Relaxed crystal structures

SnTe (R3m), relaxed in rev-vdW-DF2:
{"group": "R3m", "cell": {"a": 4.5, "c": 11.08}, "sites": [["Sn", "3a", 0, 0, 0], ["Te", "3a", 0, 0, 0.5105]]}

SnGe2Te3 (P3m1), relaxed in rev-vdW-DF2:
{"group": "P3m1", "cell": {"a": 4.301, "c": 10.91}, "sites": [["Sn", "1a", 0, 0, 0], ["Te", "1b", "1/3", "2/3", 0.1589], ["Ge", "1c", "2/3", "1/3", 0.3409], ["Te", "1a", 0, 0, 0.4764], ["Ge", "1b", "1/3", "2/3", 0.6592], ["Te", "1c", "2/3", "1/3", 0.7947]]}

Ca2SnGe3Te6 (Pm), relaxed in rev-vdW-DF2:
{"group": "Pm", "cell": {"a": 7.624, "b": 4.347, "c": 11.12, "beta": 90.02}, "sites": [["Sn", "1a", 0, 0, 0.986], ["Ca", "1a", 0.3303, 0, 0.3252], ["Ca", "1a", 0.6633, 0, 0.6528], ["Ge", "1b", 0.5009, 0.5, 0.9524], ["Ge", "1b", 0.8342, 0.5, 0.2836], ["Ge", "1b", 0.1655, 0.5, 0.6192], ["Te", "1a", 0.0013, 0, 0.4908], ["Te", "1a", 0.3368, 0, 0.8237], ["Te", "1a", 0.6668, 0, 0.1574], ["Te", "1b", 0.4899, 0.5, 0.4912], ["Te", "1b", 0.8223, 0.5, 0.8218], ["Te", "1b", 0.1603, 0.5, 0.1589]]}

CaSn2Ge3Te6 (Pm), relaxed in rev-vdW-DF2:
{"group": "Pm", "cell": {"a": 7.643, "b": 4.355, "c": 11.075, "beta": 89.87}, "sites": [["Ca", "1a", 0, 0, 0.997], ["Sn", "1a", 0.3372, 0, 0.3266], ["Sn", "1a", 0.671, 0, 0.6586], ["Ge", "1b", 0.5015, 0.5, 0.9617], ["Ge", "1b", 0.8335, 0.5, 0.2981], ["Ge", "1b", 0.1696, 0.5, 0.6298], ["Te", "1a", 0.0061, 0, 0.4996], ["Te", "1a", 0.3377, 0, 0.8332], ["Te", "1a", 0.6726, 0, 0.167], ["Te", "1b", 0.4933, 0.5, 0.4991], ["Te", "1b", 0.8258, 0.5, 0.8349], ["Te", "1b", 0.1552, 0.5, 0.1676]]}

CaSnGe4Te6 (Cm), relaxed in rev-vdW-DF2:
{"group": "Cm", "cell": {"a": 18.956, "b": 4.288, "c": 8.941, "beta": 102.83}, "sites": [["Ca", "2a", 0, 0, 0.002], ["Sn", "2a", 0.0046, 0, 0.5047], ["Te", "2a", -0.0023, 0.5, 0.2485], ["Te", "2a", -0.0016, 0.5, 0.7536], ["Te", "2a", 0.1703, 0, 0.0783], ["Te", "2a", 0.1737, 0, 0.576], ["Te", "2a", 0.8281, 0, 0.9102], ["Te", "2a", 0.8299, 0, 0.4097], ["Ge", "2a", 0.173, 0.5, 0.3647], ["Ge", "2a", 0.1692, 0.5, 0.8688], ["Ge", "2a", 0.8384, 0.5, 0.2012], ["Ge", "2a", 0.8377, 0.5, 0.7036]]}

Ca3SnGe2Te6 (Pm), relaxed in rev-vdW-DF2:
{"group": "Pm", "cell": {"a": 7.693, "b": 4.387, "c": 10.91, "beta": 89.38}, "sites": [["Ca", "1a", 0, 0, 0.998], ["Ca", "1a", 0.3328, 0, 0.3323], ["Ca", "1a", 0.6661, 0, 0.6637], ["Sn", "1b", 0.481, 0.5, 0.9787], ["Ge", "1b", 0.812, 0.5, 0.3157], ["Ge", "1b", 0.1433, 0.5, 0.6382], ["Te", "1a", 0.001, 0, 0.4991], ["Te", "1a", 0.3246, 0, 0.8223], ["Te", "1a", 0.6751, 0, 0.1746], ["Te", "1b", 0.4989, 0.5, 0.4971], ["Te", "1b", 0.8419, 0.5, 0.8254], ["Te", "1b", 0.1565, 0.5, 0.1691]]}

Sr3Sn2GeTe6 (Pm), relaxed in r2SCAN+rVV10:
{"group": "Pm", "cell": {"a": 8.004, "b": 4.535, "c": 11.581, "beta": 89.94}, "sites": [["Sr", "1a", 0, 0, 0.998], ["Sr", "1a", 0.3314, 0, 0.3301], ["Sr", "1a", 0.6648, 0, 0.6647], ["Ge", "1b", 0.5103, 0.5, 0.9621], ["Sn", "1b", 0.8323, 0.5, 0.2995], ["Sn", "1b", 0.1713, 0.5, 0.6413], ["Te", "1a", 0.0098, 0, 0.5075], ["Te", "1a", 0.3549, 0, 0.8486], ["Te", "1a", 0.6701, 0, 0.1655], ["Te", "1b", 0.4865, 0.5, 0.5025], ["Te", "1b", 0.8116, 0.5, 0.8394], ["Te", "1b", 0.1546, 0.5, 0.1678]]}

Ca3SnGe2Te6 (Pm), relaxed in r2SCAN+rVV10:
{"group": "Pm", "cell": {"a": 7.664, "b": 4.377, "c": 11.103, "beta": 90.2}, "sites": [["Ca", "1a", 0, 0, 0.998], ["Ca", "1a", 0.3344, 0, 0.3335], ["Ca", "1a", 0.6677, 0, 0.6651], ["Sn", "1b", 0.5014, 0.5, 0.971], ["Ge", "1b", 0.8432, 0.5, 0.3022], ["Ge", "1b", 0.1718, 0.5, 0.6268], ["Te", "1a", 0.0089, 0, 0.5026], ["Te", "1a", 0.3306, 0, 0.8269], ["Te", "1a", 0.6821, 0, 0.1779], ["Te", "1b", 0.4907, 0.5, 0.5021], ["Te", "1b", 0.834, 0.5, 0.8309], ["Te", "1b", 0.1546, 0.5, 0.1709]]}

Sr3Sn2GeTe6 (Pm), relaxed in rev-vdW-DF2:
{"group": "Pm", "cell": {"a": 7.964, "b": 4.551, "c": 11.513, "beta": 90.13}, "sites": [["Sr", "1a", 0, 0, 0.998], ["Sr", "1a", 0.3319, 0, 0.33], ["Sr", "1a", 0.6651, 0, 0.6647], ["Ge", "1b", 0.5081, 0.5, 0.9641], ["Sn", "1b", 0.8317, 0.5, 0.2993], ["Sn", "1b", 0.1698, 0.5, 0.6421], ["Te", "1a", 0.005, 0, 0.5027], ["Te", "1a", 0.35, 0, 0.8447], ["Te", "1a", 0.6647, 0, 0.1602], ["Te", "1b", 0.4921, 0.5, 0.5001], ["Te", "1b", 0.8162, 0.5, 0.8377], ["Te", "1b", 0.1617, 0.5, 0.1647]]}
